Relaxed structures from a DFT study of these cases:
- aniline adsorbed on amorphous Si3N4 with 4.3 F and 4.3 NH per nm²
- the reaction aniline → NHPh* + H* (by N-H scission, opening one of the surface's Si-N bonds) on amorphous Si3N4 with 4.3 F and 4.3 NH per nm²
- the reaction F* + aniline → NHPh* + HF on amorphous Si3N4 with 4.3 F and 4.3 NH per nm²

They can include metastable forms and reference structures, such as a clean host or a free molecule. Learned potentials proposed many of the starting structures, and made any amorphous part.

A slab (C6F5H25N42Si31), relaxed in r2SCAN+rVV10 with the first 39 atoms held:
109
Lattice="10.7284 0 0 0.5929 10.8538 0 0 0 30" pbc="T T F"
H 2.188 4.547 6
H 5.754 2.33 6.18
H 10.494 4.26 6.169
H 3.997 7.335 6.398
H 6.981 8.052 6.418
H 3.483 2.948 6.589
H 6.258 10.457 6.727
H 5.228 4.858 6.786
Si 1.007 4.578 6.898
H 1.956 8.568 7.009
H 10.335 1.802 7.178
N 3.734 6.919 7.282
Si 5.192 1.868 7.478
N 3.711 2.662 7.536
N 8.811 6.255 7.483
H 2.967 10.382 7.474
N 5.474 0.144 7.553
H 8.732 0.884 7.606
H 11.187 8.916 7.608
N 0.959 6.191 7.706
Si 7.428 7.49 7.714
N 8.138 0.096 7.828
Si 4.791 5.75 7.882
Si 2.231 7.385 7.867
N 10.335 8.554 8.019
N 1.193 3.546 8.276
Si 10.277 6.88 8.401
N 3.258 10.443 8.433
Si 10.619 2.415 8.501
N 6.178 6.616 8.522
Si 6.696 0.455 8.708
N 6.376 2.136 8.84
Si 2.89 3.427 8.774
Si 9.291 9.658 8.783
Si 8.696 4.95 8.914
N 7.897 8.588 8.904
N 9.094 3.269 8.985
N 3.942 4.813 9.137
N 2.371 7.853 9.543
Si 2.257 0.803 9.61
N 0.537 1.137 9.575
Si 3.466 9.269 9.649
Si 7.492 3.036 9.816
N 9.787 5.967 9.789
N 7.27 4.746 9.887
N 3.08 2.273 10
N 4.972 8.646 10.007
Si 6.625 8.929 10.015
Si 6.41 6.202 10.213
N 7.119 10.533 10.348
N 9.685 10.473 10.318
Si 3.919 5.092 10.828
N 3.395 10.578 10.807
Si 10.566 0.211 10.933
Si 1.974 7.093 11.117
N 6.995 7.616 11.106
N 5.004 6.286 11.234
N 2.299 5.346 11.29
N 7.771 2.445 11.418
Si 10.029 5.756 11.449
Si 8.45 10.296 11.499
Si 3.64 2.456 11.63
N 4.644 3.794 11.644
Si 4.72 7.953 11.635
N 11.109 7.054 11.734
N 10.488 4.108 11.807
N 1.009 9.683 11.75
N 3.052 8.002 12.143
N 4.717 1.253 12.211
Si 9.414 2.752 12.212
N 10.454 1.361 12.262
Si 1.418 4.251 12.338
N 8.968 8.838 12.344
Si 4.293 10.714 12.279
Si 10.653 8.561 12.443
Si 6.432 1.716 12.455
N 8.704 6.015 12.513
Si 7.935 7.507 12.501
N 2.193 2.718 12.568
H 4.967 4.09 12.559
N 5.188 9.286 12.694
N 7.265 0.287 12.865
H 6.139 9.517 12.958
Si 2.174 9.251 13.129
Si 1.243 1.408 13.208
N 2.295 0.021 13.343
H 8.621 5.387 13.301
F 6.317 2.708 13.7
F 8.96 3.051 13.714
H 7.691 0.128 13.767
F 1.334 4.941 13.774
F 7.067 7.58 13.842
N 0.745 8.699 13.952
H 4.905 6.642 14.223
H 4.261 8.898 14.463
H 0.786 7.944 14.623
F 0.77 1.806 14.67
N 3.321 8.7 14.82
C 4.128 6.394 14.935
H 4.727 4.344 15.109
C 4.031 5.106 15.444
C 3.249 7.379 15.375
H 3.08 9.41 15.505
C 2.29 7.077 16.336
C 3.058 4.792 16.384
H 1.627 7.854 16.702
H 2.972 3.782 16.763
C 2.194 5.782 16.832
H 1.44 5.552 17.574

A slab (C6F5H25N42Si31), relaxed in r2SCAN+rVV10 with the first 39 atoms held:
109
Lattice="10.7284 0 0 0.5929 10.8538 0 0 0 30" pbc="T T F"
H 2.188 4.547 6
H 5.754 2.33 6.18
H 10.494 4.26 6.169
H 3.997 7.335 6.398
H 6.981 8.052 6.418
H 3.483 2.948 6.589
H 6.258 10.457 6.727
H 5.228 4.858 6.786
Si 1.007 4.578 6.898
H 1.956 8.568 7.009
H 10.335 1.802 7.178
N 3.734 6.919 7.282
Si 5.192 1.868 7.478
N 3.711 2.662 7.536
N 8.811 6.255 7.483
H 2.967 10.382 7.474
N 5.474 0.144 7.553
H 8.732 0.884 7.606
H 11.187 8.916 7.608
N 0.959 6.191 7.706
Si 7.428 7.49 7.714
N 8.138 0.096 7.828
Si 4.791 5.75 7.882
Si 2.231 7.385 7.867
N 10.335 8.554 8.019
N 1.193 3.546 8.276
Si 10.277 6.88 8.401
N 3.258 10.443 8.433
Si 10.619 2.415 8.501
N 6.178 6.616 8.522
Si 6.696 0.455 8.708
N 6.376 2.136 8.84
Si 2.89 3.427 8.774
Si 9.291 9.658 8.783
Si 8.696 4.95 8.914
N 7.897 8.588 8.904
N 9.094 3.269 8.985
N 3.942 4.813 9.137
N 2.371 7.853 9.543
Si 2.265 0.798 9.619
N 0.54 1.136 9.563
Si 3.483 9.264 9.638
Si 7.497 3.032 9.816
N 9.798 5.957 9.791
N 7.269 4.739 9.883
N 3.083 2.269 10.002
N 4.978 8.64 10.032
Si 6.638 8.917 10.035
Si 6.418 6.198 10.21
N 7.103 10.53 10.343
N 9.642 10.505 10.319
Si 3.922 5.1 10.826
N 3.422 10.565 10.815
Si 10.522 0.254 10.895
Si 1.955 7.074 11.11
N 7.059 7.577 11.062
N 5.007 6.295 11.24
N 2.295 5.343 11.281
N 7.796 2.447 11.416
Si 10.021 5.748 11.457
Si 8.419 10.327 11.522
Si 3.661 2.457 11.63
N 4.643 3.806 11.634
Si 4.691 7.947 11.644
N 0.95 9.681 11.637
N 11.096 7.055 11.746
N 10.498 4.106 11.83
N 3.025 7.998 12.15
N 4.747 1.272 12.223
Si 9.423 2.741 12.23
N 10.484 1.358 12.258
Si 1.43 4.245 12.344
Si 4.378 10.709 12.275
Si 10.627 8.562 12.445
N 8.944 8.852 12.388
Si 6.466 1.751 12.489
H 5.001 4.089 12.539
N 8.712 6.016 12.529
Si 7.914 7.497 12.501
N 2.211 2.712 12.568
N 5.272 9.275 12.621
N 7.373 0.386 12.888
Si 2.127 9.36 12.864
Si 1.276 1.401 13.202
H 8.612 5.385 13.312
N 2.921 10.843 13.318
F 6.314 2.836 13.644
H 5.587 9.17 13.58
F 8.987 3.033 13.738
F 1.401 4.936 13.784
F 6.994 7.485 13.806
H 7.917 10.748 13.775
N 0.858 8.768 13.896
H 0.999 8.019 14.561
F 0.808 1.789 14.669
H 10.433 10.168 15.437
H 9.766 0.964 15.734
H 8.486 8.711 15.786
N 9.368 0.06 15.931
H 6.035 8.609 15.903
C 7.913 9.625 15.896
C 7.995 -0.001 15.99
C 6.525 9.575 15.955
H 4.689 10.694 16.128
C 5.771 10.736 16.088
C 5.845 1.102 16.192
C 7.228 1.165 16.152
H 7.731 2.123 16.208
H 5.278 2.019 16.295

A slab (C6F5H25N42Si31), relaxed in r2SCAN+rVV10 with the first 39 atoms held:
109
Lattice="10.7284 0 0 0.5929 10.8538 0 0 0 30" pbc="T T F"
H 2.188 4.547 6
H 5.754 2.33 6.18
H 10.494 4.26 6.169
H 3.997 7.335 6.398
H 6.981 8.052 6.418
H 3.483 2.948 6.589
H 6.258 10.457 6.727
H 5.228 4.858 6.786
Si 1.007 4.578 6.898
H 1.956 8.568 7.009
H 10.335 1.802 7.178
N 3.734 6.919 7.282
Si 5.192 1.868 7.478
N 3.711 2.662 7.536
N 8.811 6.255 7.483
H 2.967 10.382 7.474
N 5.474 0.144 7.553
H 8.732 0.884 7.606
H 11.187 8.916 7.608
N 0.959 6.191 7.706
Si 7.428 7.49 7.714
N 8.138 0.096 7.828
Si 4.791 5.75 7.882
Si 2.231 7.385 7.867
N 10.335 8.554 8.019
N 1.193 3.546 8.276
Si 10.277 6.88 8.401
N 3.258 10.443 8.433
Si 10.619 2.415 8.501
N 6.178 6.616 8.522
Si 6.696 0.455 8.708
N 6.376 2.136 8.84
Si 2.89 3.427 8.774
Si 9.291 9.658 8.783
Si 8.696 4.95 8.914
N 7.897 8.588 8.904
N 9.094 3.269 8.985
N 3.942 4.813 9.137
N 2.371 7.853 9.543
Si 2.264 0.799 9.618
N 0.539 1.137 9.562
Si 3.483 9.263 9.638
Si 7.497 3.032 9.814
N 9.798 5.957 9.79
N 7.269 4.739 9.882
N 3.082 2.269 10.003
N 4.98 8.643 10.033
Si 6.64 8.917 10.037
Si 6.418 6.198 10.21
N 7.105 10.531 10.347
N 9.644 10.502 10.318
Si 3.923 5.099 10.826
N 3.419 10.566 10.813
Si 10.522 0.253 10.896
Si 1.955 7.071 11.11
N 7.061 7.575 11.063
N 5.008 6.295 11.24
N 2.295 5.34 11.282
N 7.793 2.448 11.414
Si 10.022 5.749 11.457
Si 8.424 10.324 11.524
Si 3.659 2.453 11.632
N 4.641 3.803 11.636
Si 4.691 7.949 11.644
N 0.953 9.682 11.637
N 11.095 7.056 11.744
N 10.5 4.106 11.827
N 3.025 7.993 12.149
N 4.749 1.267 12.222
Si 9.423 2.741 12.23
N 10.482 1.358 12.259
Si 1.43 4.24 12.343
Si 4.382 10.7 12.266
Si 10.631 8.563 12.448
N 8.947 8.851 12.389
Si 6.469 1.745 12.484
H 5.002 4.087 12.539
N 8.713 6.017 12.531
Si 7.915 7.5 12.503
N 2.21 2.705 12.573
N 5.274 9.269 12.628
N 7.386 0.388 12.888
Si 2.13 9.356 12.864
Si 1.273 1.393 13.209
H 8.61 5.378 13.306
N 2.931 10.837 13.322
F 6.307 2.823 13.647
H 5.442 9.152 13.634
F 8.979 3.055 13.729
F 1.403 4.931 13.785
F 7.006 7.489 13.82
H 7.991 10.771 13.785
N 0.867 8.763 13.89
H 0.991 8.025 14.569
F 0.802 1.767 14.676
N 5.587 9.334 15.706
H 8.118 8.522 15.823
C 7.996 9.592 15.937
C 6.71 10.143 15.934
H 5.715 8.369 15.974
H 10.099 9.976 16.034
C 5.972 0.672 16.072
H 4.979 1.111 16.055
H 4.728 9.71 16.082
C 9.109 10.414 16.069
C 8.37 0.936 16.209
C 7.091 1.48 16.215
H 9.24 1.574 16.281
H 6.96 2.551 16.305

A slab (C6F5H25N42Si31), relaxed in r2SCAN+rVV10 with the first 39 atoms held:
109
Lattice="10.7284 0 0 0.5929 10.8538 0 0 0 30" pbc="T T F"
H 2.188 4.547 6
H 5.754 2.33 6.18
H 10.494 4.26 6.169
H 3.997 7.335 6.398
H 6.981 8.052 6.418
H 3.483 2.948 6.589
H 6.258 10.457 6.727
H 5.228 4.858 6.786
Si 1.007 4.578 6.898
H 1.956 8.568 7.009
H 10.335 1.802 7.178
N 3.734 6.919 7.282
Si 5.192 1.868 7.478
N 3.711 2.662 7.536
N 8.811 6.255 7.483
H 2.967 10.382 7.474
N 5.474 0.144 7.553
H 8.732 0.884 7.606
H 11.187 8.916 7.608
N 0.959 6.191 7.706
Si 7.428 7.49 7.714
N 8.138 0.096 7.828
Si 4.791 5.75 7.882
Si 2.231 7.385 7.867
N 10.335 8.554 8.019
N 1.193 3.546 8.276
Si 10.277 6.88 8.401
N 3.258 10.443 8.433
Si 10.619 2.415 8.501
N 6.178 6.616 8.522
Si 6.696 0.455 8.708
N 6.376 2.136 8.84
Si 2.89 3.427 8.774
Si 9.291 9.658 8.783
Si 8.696 4.95 8.914
N 7.897 8.588 8.904
N 9.094 3.269 8.985
N 3.942 4.813 9.137
N 2.371 7.853 9.543
Si 2.265 0.797 9.62
N 0.539 1.135 9.562
Si 3.484 9.262 9.638
Si 7.496 3.037 9.815
N 9.797 5.957 9.791
N 7.267 4.743 9.875
N 3.081 2.27 10.004
N 4.978 8.635 10.03
Si 6.635 8.917 10.035
Si 6.419 6.2 10.21
N 7.1 10.531 10.349
N 9.643 10.493 10.315
Si 3.928 5.094 10.827
N 3.424 10.563 10.814
Si 10.518 0.249 10.892
Si 1.962 7.067 11.108
N 7.055 7.581 11.069
N 5.01 6.29 11.241
N 2.3 5.336 11.282
N 7.792 2.48 11.421
Si 10.023 5.748 11.457
Si 8.419 10.304 11.521
Si 3.658 2.453 11.632
N 4.645 3.8 11.641
Si 4.696 7.943 11.646
N 0.954 9.681 11.64
N 11.105 7.047 11.747
N 10.501 4.108 11.831
N 3.028 7.994 12.147
N 4.748 1.267 12.215
Si 9.422 2.748 12.22
N 10.472 1.356 12.252
Si 1.433 4.242 12.346
Si 4.377 10.705 12.276
Si 10.64 8.553 12.443
N 8.963 8.838 12.381
Si 6.468 1.732 12.477
H 5 4.085 12.547
N 8.712 6.013 12.529
Si 7.919 7.498 12.505
N 2.207 2.705 12.572
N 5.263 9.272 12.623
N 7.328 0.337 12.871
Si 2.134 9.356 12.865
Si 1.266 1.393 13.201
H 8.609 5.378 13.308
N 2.921 10.843 13.316
H 5.65 9.179 13.556
H 7.863 0.226 13.74
F 6.331 2.769 13.679
F 8.987 3.02 13.736
F 1.403 4.933 13.786
F 7.001 7.501 13.812
N 0.868 8.757 13.897
H 1.018 7.997 14.548
F 0.773 1.759 14.666
H 10.171 10.215 15.333
N 8.892 0.104 15.38
H 9.3 1.007 15.569
H 8.519 8.541 15.899
C 8.26 10.673 15.976
H 7.096 1.885 16.147
C 7.837 9.351 16.133
C 6.778 0.857 16.279
C 6.544 9.076 16.556
C 5.488 0.57 16.7
H 6.232 8.043 16.662
C 5.653 10.106 16.834
H 4.809 1.386 16.918
H 4.643 9.888 17.158

A slab (C6F5H25N42Si31), relaxed in r2SCAN+rVV10 with the first 39 atoms held:
109
Lattice="10.7284 0 0 0.5929 10.8538 0 0 0 30" pbc="T T F"
H 2.188 4.547 6
H 5.754 2.33 6.18
H 10.494 4.26 6.169
H 3.997 7.335 6.398
H 6.981 8.052 6.418
H 3.483 2.948 6.589
H 6.258 10.457 6.727
H 5.228 4.858 6.786
Si 1.007 4.578 6.898
H 1.956 8.568 7.009
H 10.335 1.802 7.178
N 3.734 6.919 7.282
Si 5.192 1.868 7.478
N 3.711 2.662 7.536
N 8.811 6.255 7.483
H 2.967 10.382 7.474
N 5.474 0.144 7.553
H 8.732 0.884 7.606
H 11.187 8.916 7.608
N 0.959 6.191 7.706
Si 7.428 7.49 7.714
N 8.138 0.096 7.828
Si 4.791 5.75 7.882
Si 2.231 7.385 7.867
N 10.335 8.554 8.019
N 1.193 3.546 8.276
Si 10.277 6.88 8.401
N 3.258 10.443 8.433
Si 10.619 2.415 8.501
N 6.178 6.616 8.522
Si 6.696 0.455 8.708
N 6.376 2.136 8.84
Si 2.89 3.427 8.774
Si 9.291 9.658 8.783
Si 8.696 4.95 8.914
N 7.897 8.588 8.904
N 9.094 3.269 8.985
N 3.942 4.813 9.137
N 2.371 7.853 9.543
Si 2.269 0.801 9.616
N 0.545 1.141 9.561
Si 3.481 9.264 9.64
Si 7.494 3.034 9.817
N 9.794 5.96 9.792
N 7.269 4.74 9.883
N 3.089 2.27 10.002
N 4.979 8.648 10.037
Si 6.639 8.915 10.036
Si 6.416 6.199 10.212
N 7.104 10.531 10.345
N 9.646 10.518 10.31
Si 3.928 5.09 10.832
N 3.423 10.569 10.811
Si 10.527 0.256 10.891
Si 1.954 7.072 11.107
N 7.056 7.577 11.066
N 5.002 6.297 11.232
N 2.296 5.341 11.284
N 7.783 2.452 11.424
Si 10.013 5.755 11.46
Si 8.428 10.327 11.511
Si 3.662 2.461 11.63
Si 4.685 7.945 11.643
N 0.959 9.679 11.618
N 4.646 3.809 11.669
N 11.097 7.054 11.748
N 10.49 4.108 11.822
N 3.019 8.001 12.139
N 4.747 1.269 12.224
Si 9.42 2.742 12.233
N 10.48 1.36 12.255
Si 1.421 4.237 12.325
Si 4.375 10.705 12.268
Si 10.633 8.57 12.437
N 8.955 8.858 12.364
Si 6.465 1.745 12.489
N 8.706 6.026 12.536
Si 7.917 7.514 12.504
N 2.209 2.711 12.569
H 4.846 4.132 12.623
N 5.265 9.269 12.634
N 7.384 0.382 12.885
Si 2.128 9.364 12.859
Si 1.269 1.397 13.207
H 8.613 5.4 13.325
N 2.927 10.844 13.316
H 5.41 9.091 13.625
F 6.333 2.731 13.733
F 8.984 3.05 13.734
F 1.38 4.915 13.783
F 7.042 7.581 13.83
H 7.956 10.734 13.76
N 0.851 8.802 13.879
H 0.93 8.143 14.64
F 0.808 1.788 14.67
H 3.288 4.425 14.674
N 4.279 4.617 14.725
H 2.804 6.789 14.693
H 4.793 3.82 15.071
C 3.722 6.911 15.255
C 4.586 5.818 15.371
C 4.045 8.126 15.844
H 3.36 8.965 15.757
C 5.772 5.967 16.095
H 6.448 5.123 16.19
C 5.233 8.275 16.555
C 6.087 7.184 16.678
H 5.477 9.221 17.021
H 7.012 7.281 17.235

A slab (C6F5H25N42Si31), relaxed in r2SCAN+rVV10 with the first 39 atoms held:
109
Lattice="10.7284 0 0 0.5929 10.8538 0 0 0 30" pbc="T T F"
H 2.188 4.547 6
H 5.754 2.33 6.18
H 10.494 4.26 6.169
H 3.997 7.335 6.398
H 6.981 8.052 6.418
H 3.483 2.948 6.589
H 6.258 10.457 6.727
H 5.228 4.858 6.786
Si 1.007 4.578 6.898
H 1.956 8.568 7.009
H 10.335 1.802 7.178
N 3.734 6.919 7.282
Si 5.192 1.868 7.478
N 3.711 2.662 7.536
N 8.811 6.255 7.483
H 2.967 10.382 7.474
N 5.474 0.144 7.553
H 8.732 0.884 7.606
H 11.187 8.916 7.608
N 0.959 6.191 7.706
Si 7.428 7.49 7.714
N 8.138 0.096 7.828
Si 4.791 5.75 7.882
Si 2.231 7.385 7.867
N 10.335 8.554 8.019
N 1.193 3.546 8.276
Si 10.277 6.88 8.401
N 3.258 10.443 8.433
Si 10.619 2.415 8.501
N 6.178 6.616 8.522
Si 6.696 0.455 8.708
N 6.376 2.136 8.84
Si 2.89 3.427 8.774
Si 9.291 9.658 8.783
Si 8.696 4.95 8.914
N 7.897 8.588 8.904
N 9.094 3.269 8.985
N 3.942 4.813 9.137
N 2.371 7.853 9.543
Si 2.257 0.803 9.61
N 0.537 1.137 9.574
Si 3.466 9.27 9.648
Si 7.492 3.036 9.816
N 9.79 5.965 9.791
N 7.27 4.746 9.886
N 3.081 2.272 9.999
N 4.971 8.645 10.007
Si 6.623 8.928 10.014
Si 6.408 6.202 10.213
N 7.116 10.534 10.347
N 9.682 10.474 10.318
Si 3.918 5.094 10.826
N 3.397 10.578 10.806
Si 10.565 0.209 10.931
Si 1.969 7.098 11.115
N 6.99 7.617 11.105
N 5.003 6.286 11.235
N 2.297 5.35 11.284
N 7.773 2.448 11.42
Si 10.027 5.76 11.456
Si 8.446 10.297 11.499
Si 3.642 2.455 11.627
N 4.641 3.796 11.642
Si 4.72 7.954 11.637
N 11.107 7.057 11.744
N 1.011 9.676 11.737
N 10.493 4.117 11.835
N 3.049 7.999 12.146
N 4.719 1.254 12.209
Si 9.415 2.751 12.219
N 10.455 1.36 12.259
Si 1.428 4.256 12.341
N 8.96 8.836 12.342
Si 4.294 10.716 12.278
Si 10.646 8.569 12.443
Si 6.434 1.718 12.458
N 8.699 6.018 12.515
Si 7.925 7.506 12.504
N 2.194 2.719 12.563
H 4.981 4.086 12.552
N 5.184 9.288 12.695
N 7.267 0.288 12.866
H 6.132 9.512 12.974
Si 2.168 9.268 13.134
Si 1.243 1.412 13.206
N 2.295 0.029 13.338
H 8.6 5.381 13.293
F 6.317 2.711 13.698
F 8.958 3.041 13.721
H 7.696 0.13 13.766
F 1.413 4.951 13.786
F 7.048 7.574 13.839
N 0.725 8.75 13.947
H 4.232 8.876 14.515
H 3.28 7.55 14.606
F 0.773 1.821 14.665
H 0.698 8.128 14.741
N 3.288 8.558 14.746
H 2.901 0.079 15.934
C 2.874 8.887 16.079
H 2.142 6.905 16.473
C 3.035 10.18 16.561
C 2.254 7.914 16.857
C 2.569 10.494 17.83
C 1.789 8.24 18.124
H 2.094 0.65 18.202
C 1.944 9.531 18.614
H 1.309 7.48 18.729
H 1.579 9.786 19.6

A slab (C6F4H24N42Si31), relaxed in r2SCAN+rVV10 with the first 39 atoms held:
107
Lattice="10.7284 0 0 0.5929 10.8538 0 0 0 30" pbc="T T F"
H 2.188 4.547 6
H 5.754 2.33 6.18
H 10.494 4.261 6.169
H 3.997 7.335 6.398
H 6.981 8.052 6.417
H 3.483 2.948 6.589
H 6.258 10.457 6.727
H 5.228 4.859 6.786
Si 1.007 4.577 6.898
H 1.956 8.568 7.009
H 10.335 1.802 7.178
N 3.734 6.919 7.282
Si 5.192 1.868 7.478
N 3.711 2.662 7.536
N 8.811 6.255 7.483
H 2.967 10.382 7.474
N 5.474 0.144 7.553
H 8.732 0.884 7.606
H 11.187 8.916 7.608
N 0.959 6.191 7.706
Si 7.428 7.49 7.714
N 8.138 0.096 7.828
Si 4.791 5.75 7.882
Si 2.231 7.385 7.867
N 10.335 8.554 8.019
N 1.193 3.546 8.275
Si 10.277 6.88 8.401
N 3.258 10.443 8.433
Si 10.619 2.415 8.501
N 6.178 6.616 8.522
Si 6.697 0.455 8.707
N 6.376 2.136 8.839
Si 2.889 3.427 8.774
Si 9.291 9.658 8.783
Si 8.696 4.95 8.914
N 7.897 8.588 8.904
N 9.094 3.269 8.985
N 3.942 4.813 9.137
N 2.371 7.853 9.543
Si 2.262 0.799 9.614
N 0.539 1.136 9.559
Si 3.485 9.262 9.635
Si 7.496 3.034 9.815
N 9.8 5.955 9.784
N 7.268 4.74 9.879
N 3.08 2.27 10.003
N 4.983 8.641 10.026
Si 6.647 8.914 10.047
Si 6.428 6.204 10.218
N 7.104 10.531 10.346
N 9.642 10.507 10.318
Si 3.926 5.099 10.826
N 3.417 10.566 10.806
Si 10.522 0.256 10.894
Si 1.956 7.072 11.112
N 7.059 7.582 11.092
N 5.012 6.293 11.247
N 2.299 5.342 11.285
N 7.789 2.453 11.419
Si 10.016 5.748 11.447
Si 8.424 10.325 11.524
Si 3.654 2.459 11.632
N 4.645 3.804 11.636
Si 4.696 7.951 11.633
N 0.956 9.679 11.623
N 11.094 7.052 11.744
N 10.502 4.108 11.827
N 4.744 1.273 12.218
Si 9.423 2.746 12.233
N 3.03 7.996 12.151
N 10.481 1.361 12.254
Si 1.429 4.245 12.345
Si 4.368 10.715 12.258
Si 10.631 8.564 12.436
N 8.948 8.856 12.389
Si 6.464 1.751 12.48
H 4.995 4.083 12.545
N 8.684 5.99 12.494
N 2.209 2.712 12.574
Si 7.913 7.499 12.562
N 5.269 9.287 12.605
N 7.38 0.394 12.889
Si 2.127 9.362 12.858
Si 1.269 1.399 13.211
H 8.725 5.443 13.345
N 2.924 10.843 13.312
H 5.452 9.172 13.597
F 6.305 2.787 13.682
F 8.983 3.044 13.734
F 1.403 4.94 13.785
H 7.897 10.742 13.763
N 0.86 8.773 13.88
N 7.063 7.438 14.072
H 6.403 6.673 14.153
H 0.984 8.052 14.577
F 0.795 1.771 14.673
H 8.921 9.137 15.01
C 6.901 8.389 15.088
H 4.858 7.833 15.483
C 7.944 9.245 15.464
C 5.668 8.509 15.745
C 7.732 10.226 16.425
H 7.958 0.031 16.689
C 5.474 9.481 16.718
C 6.497 10.359 17.05
H 4.507 9.56 17.201
H 5.748 0.274 17.795
